Relaxed point defects in WO3 (P21/c)

Each is one defect in a periodic cell, named by the atoms that it adds and removes. Nearby atoms may have rearranged, and its site needn't be the most stable one. Unless it was free, the lattice is the bulk crystal's, which may come from another functional.

Sb in place of one W atom (O48SbW15, charge -1), loosely relaxed in r2SCAN:
64
Lattice="7.3412 -7.5537 -0.0122 -7.3412 -7.5537 0.0122 7.235 0 -7.7516" pbc="T T T"
O 8.823 -11.578 -7.708
O 13.007 -7.642 -7.706
O 8.813 -4.042 -7.713
O 3.58 -11.612 -6.068
W 5.426 -11.214 -6.07
W 9.119 -7.726 -6.075
O 3.575 -7.291 -6.062
O 10.897 -7.174 -6.074
O 3.601 -4.05 -6.083
O 2.013 -9.517 -6.049
O 9.399 -9.492 -6.044
W 1.73 -7.747 -6.045
O 5.704 -5.619 -5.951
W 5.412 -3.593 -6.045
O 5.803 -13.088 -5.946
O 5.157 -9.417 -5.734
O 5.097 -1.84 -5.66
O 7.303 -10.994 -5.576
O 7.269 -7.835 -5.602
Sb -1.902 -7.406 -5.618
W 5.431 -7.397 -5.642
O 1.514 -5.712 -5.578
O 8.813 -5.718 -5.589
O 7.264 -3.489 -5.573
W 1.754 -11.507 -5.549
O -0.033 -7.874 -5.453
W 1.745 -3.942 -5.542
O 5.199 -11.399 -3.903
O 2.067 -7.817 -3.904
O 9.354 -7.82 -3.913
O 5.232 -7.323 -3.872
O 5.207 -3.892 -3.907
O 2.042 -11.244 -3.831
O 2.055 -3.684 -3.826
O -2.184 -7.278 -3.727
O -0.028 -11.612 -2.169
W 5.492 -11.15 -2.189
O -1.611 -9.383 -2.176
O 5.74 -9.369 -2.164
W 1.776 -7.766 -2.169
W 9.127 -7.775 -2.167
O -0.004 -7.252 -2.186
O 7.308 -7.254 -2.191
O -0.025 -4.056 -2.179
W 5.494 -3.587 -2.191
O 2.106 -13.276 -2.043
O 2.122 -5.725 -2.05
O 1.505 -9.507 -1.844
W -1.909 -7.327 -1.8
O 1.496 -1.958 -1.826
W 1.833 -11.542 -1.696
O 3.641 -11.03 -1.674
O 3.657 -7.831 -1.692
W 5.463 -7.375 -1.707
O -2.119 -5.551 -1.668
O 5.211 -5.612 -1.727
W 1.834 -3.992 -1.7
O 3.641 -3.488 -1.675
O -3.738 -7.819 -1.642
O -1.585 -11.091 -0.063
O -1.617 -7.633 -0.04
O -5.811 -7.474 -0.009
O 1.593 -7.49 -0.05
O -1.566 -3.49 -0.029

Sb in place of one W atom (O48SbW15, charge +1), loosely relaxed in r2SCAN:
64
Lattice="7.3412 -7.5537 -0.0122 -7.3412 -7.5537 0.0122 7.235 0 -7.7516" pbc="T T T"
O 8.824 -11.589 -7.69
O 5.624 -11.177 -7.72
O 5.652 -7.68 -7.696
O 8.845 -4.004 -7.699
O 5.642 -3.413 -7.716
O 10.876 -7.315 -6.327
O 9.296 -9.538 -6.054
W 1.746 -7.802 -6.082
W 9.084 -7.769 -6.135
O 3.603 -7.309 -6.055
O 3.623 -11.726 -5.993
W 5.409 -11.121 -5.969
O 2.066 -9.566 -6.015
O 3.606 -4.071 -6.041
W 5.442 -3.632 -5.993
Sb 12.755 -7.595 -5.889
O 5.719 -5.606 -5.93
O 5.105 -9.401 -5.678
O 7.253 -11.122 -5.567
O 7.214 -7.844 -5.567
W 5.423 -7.348 -5.576
O 1.531 -5.779 -5.614
O 8.815 -5.759 -5.65
W 1.763 -4.013 -5.552
O 7.267 -3.51 -5.569
W 1.787 -11.557 -5.544
O -0.044 -7.958 -5.55
O 5.036 -1.882 -5.473
O 5.841 -13.24 -5.416
O -2.265 -6.511 -4.261
O 9.354 -7.784 -4.007
O 5.183 -11.349 -3.85
O 2.073 -7.813 -3.916
O 5.227 -3.916 -3.869
O 2.024 -11.309 -3.821
O 5.172 -7.278 -3.821
O 2.031 -3.749 -3.836
W 9.127 -7.74 -2.264
O -0.081 -7.302 -2.346
O 7.326 -7.29 -2.266
W -1.856 -11.114 -2.155
O -1.627 -9.349 -2.185
W 1.757 -7.76 -2.195
O -0.029 -11.572 -2.111
W 5.476 -11.108 -2.146
O 5.703 -9.337 -2.148
O -0.027 -3.971 -2.121
O 2.088 -13.287 -2.019
O 2.052 -5.732 -2.023
O 1.543 -9.502 -1.869
O -3.597 -7.731 -1.948
O 1.603 -1.928 -1.902
W 5.436 -7.348 -1.788
W 1.82 -11.549 -1.677
O 3.645 -7.777 -1.671
O 5.247 -5.597 -1.736
W 1.828 -3.981 -1.689
O 3.653 -3.512 -1.669
O 3.644 -11.056 -1.636
W -1.835 -7.318 -1.63
O -2.023 -5.548 -1.578
O -5.694 -7.561 -0.061
O 1.443 -7.535 -0.089
O 5.883 -7.618 -0.031

Sb in place of one W atom (O48SbW15, charge +3), loosely relaxed in r2SCAN:
64
Lattice="7.3412 -7.5537 -0.0122 -7.3412 -7.5537 0.0122 7.235 0 -7.7516" pbc="T T T"
O 8.78 -11.583 -7.711
O 5.575 -7.826 -7.712
O 12.838 -7.577 -7.651
O 8.889 -4.048 -7.697
O 5.733 -3.183 -7.721
W 5.424 -10.984 -6.134
W 1.746 -7.738 -6.066
W 9.1 -7.733 -6.056
O 5.629 -5.537 -6.099
O 3.608 -3.915 -6.094
O 3.632 -11.475 -6.031
O 1.922 -9.517 -5.995
O 9.262 -9.52 -6.004
O 3.578 -7.327 -6.006
O 5.636 -13.017 -5.913
O 10.937 -7.333 -5.878
W 5.397 -3.459 -5.908
O 5.205 -9.282 -5.653
O 7.253 -7.702 -5.675
O 1.576 -5.729 -5.659
O 7.245 -11.083 -5.555
O -0.1 -7.713 -5.605
W 5.422 -7.235 -5.573
O 8.943 -5.734 -5.629
W 1.74 -3.951 -5.556
W 5.443 -14.755 -5.52
W 1.762 -11.507 -5.533
O 7.262 -3.578 -5.549
O 5.215 -1.754 -5.506
O 5.182 -3.953 -3.95
O 1.937 -7.793 -3.922
O 9.214 -7.832 -3.911
O 2.034 -11.299 -3.817
O 5.264 -11.137 -3.834
O -2.019 -7.087 -3.76
O 5.287 -7.049 -3.839
O 2.023 -3.777 -3.839
O 5.617 -9.983 -3.13
O -1.601 -9.356 -2.351
O -0.063 -11.577 -2.185
W 1.856 -7.808 -2.169
W 5.468 -3.574 -2.235
O 7.153 -7.61 -2.122
O -0.008 -4.209 -2.138
W 1.81 -0.304 -2.144
O 1.959 -13.354 -2.017
O 0.01 -7.313 -2.04
O 2.203 -5.79 -2.012
O 1.562 -9.533 -1.863
O 3.797 -8.019 -1.908
O -3.704 -7.908 -1.811
O 1.532 -2.043 -1.847
W 1.796 -11.599 -1.694
O 3.614 -11.108 -1.651
W -1.812 -7.524 -1.665
W 1.832 -4.056 -1.687
Sb -1.85 -3.906 -1.703
O 3.657 -3.482 -1.739
W 5.447 -7.211 -1.618
O 5.208 -5.477 -1.543
O -2.215 -5.737 -1.445
O -1.569 -10.852 -0.108
O -5.724 -7.545 -0.051
O 1.794 -7.53 -0.055

Sb in place of one W atom (O48SbW15, atomic moments summing to 0.8 μB), loosely relaxed in r2SCAN:
64
Lattice="7.3412 -7.5537 -0.0122 -7.3412 -7.5537 0.0122 7.235 0 -7.7516" pbc="T T T"
O 8.824 -11.572 -7.713
O 5.59 -7.633 -7.711
O 12.984 -7.65 -7.745
O 8.815 -4.022 -7.713
O 3.574 -11.576 -6.068
W 5.42 -11.211 -6.064
W 1.757 -7.738 -6.057
W 9.104 -7.729 -6.072
O 3.601 -4.029 -6.075
O 5.769 -13.085 -5.953
O 1.997 -9.507 -6.027
O 9.377 -9.491 -6.048
O 3.585 -7.289 -6.006
O 10.888 -7.184 -5.97
W 5.409 -3.607 -6.037
O 5.692 -5.632 -5.883
Sb 5.45 -14.978 -5.775
O 5.166 -9.406 -5.724
O 5.119 -1.832 -5.691
O 7.296 -11.004 -5.57
O 7.261 -7.832 -5.624
W 5.431 -7.408 -5.582
O 1.526 -5.713 -5.601
O 8.815 -5.721 -5.609
O 7.261 -3.501 -5.566
W 1.748 -11.51 -5.546
O -0.033 -7.835 -5.504
W 1.734 -3.942 -5.541
O 5.199 -11.389 -3.893
O 2.015 -7.8 -3.904
O 9.266 -7.811 -3.936
O 5.202 -3.844 -3.899
O 2.037 -11.26 -3.826
O 5.241 -7.353 -3.821
O -2.048 -7.283 -3.786
O 2.05 -3.699 -3.824
O -0.031 -11.621 -2.166
W -1.839 -11.122 -2.171
W 5.498 -11.143 -2.187
W 1.765 -7.765 -2.167
W 9.093 -7.762 -2.189
O -0.045 -7.242 -2.195
O 7.303 -7.248 -2.167
O -0.025 -4.055 -2.174
O -1.585 -9.37 -2.129
O 5.751 -9.371 -2.136
O 2.111 -13.286 -2.038
O 2.111 -5.734 -2.033
O 1.497 -9.502 -1.853
O -3.68 -7.821 -1.818
W 5.433 -7.369 -1.75
O 1.515 -1.946 -1.841
W 1.836 -11.548 -1.699
O 3.642 -11.038 -1.673
O 3.644 -7.849 -1.727
W -1.888 -7.34 -1.676
O -2.123 -5.57 -1.662
O 5.193 -5.617 -1.749
W 1.839 -3.993 -1.698
O 3.645 -3.491 -1.671
O -1.586 -11.105 -0.056
O 1.626 -7.482 -0.058
O -5.709 -7.49 -0.041
O -1.564 -3.539 -0.02

Sb in place of one W atom (O48SbW15, charge +2, atomic moments summing to 0.9 μB), loosely relaxed in r2SCAN:
64
Lattice="7.3412 -7.5537 -0.0122 -7.3412 -7.5537 0.0122 7.235 0 -7.7516" pbc="T T T"
O 8.793 -11.569 -7.721
O 5.577 -7.854 -7.723
O 12.836 -7.585 -7.656
O 8.887 -4.035 -7.707
O 5.741 -3.17 -7.706
W 5.405 -10.995 -6.149
W 1.755 -7.735 -6.063
W 9.114 -7.737 -6.053
O 5.678 -5.555 -6.099
O 3.613 -3.962 -6.081
O 3.629 -11.528 -6.046
O 1.962 -9.506 -6.002
O 9.328 -9.509 -6.004
O 3.577 -7.297 -6.006
O 5.689 -13.031 -5.934
O 10.941 -7.281 -5.873
W 5.377 -3.466 -5.892
O 7.26 -7.761 -5.681
O 1.53 -5.715 -5.656
O 7.245 -11.045 -5.583
O 5.153 -9.314 -5.641
O -0.104 -7.757 -5.611
W 5.442 -7.243 -5.58
O 8.895 -5.72 -5.631
W 1.711 -3.946 -5.561
W 5.451 -14.754 -5.521
W 1.749 -11.506 -5.542
O 7.264 -3.534 -5.542
O 5.163 -1.772 -5.481
O 1.934 -7.781 -3.915
O 9.217 -7.818 -3.904
O 5.19 -3.975 -3.937
O 2.046 -11.295 -3.821
O 5.247 -11.194 -3.814
O -2.014 -7.065 -3.756
O 5.295 -7.054 -3.846
O 2.008 -3.768 -3.84
O 5.602 -10.026 -3.16
O -1.604 -9.36 -2.375
O -0.055 -11.576 -2.182
W 1.861 -7.796 -2.162
W 5.473 -3.573 -2.221
O 7.154 -7.594 -2.124
O -0.019 -4.228 -2.125
W 1.81 -0.295 -2.139
O 1.976 -13.341 -2.022
O 0.009 -7.303 -2.039
O 2.209 -5.78 -2.012
O 1.557 -9.522 -1.867
O 3.801 -8.013 -1.917
O 1.521 -2.035 -1.856
O -3.704 -7.916 -1.811
W 1.809 -11.584 -1.705
W -1.81 -7.524 -1.67
W 1.828 -4.045 -1.697
Sb -1.849 -3.916 -1.669
O 3.653 -3.477 -1.743
O 3.623 -11.075 -1.638
W 5.445 -7.209 -1.616
O 5.208 -5.473 -1.523
O -2.235 -5.745 -1.411
O -1.575 -10.835 -0.12
O -5.724 -7.532 -0.053
O 1.801 -7.525 -0.054
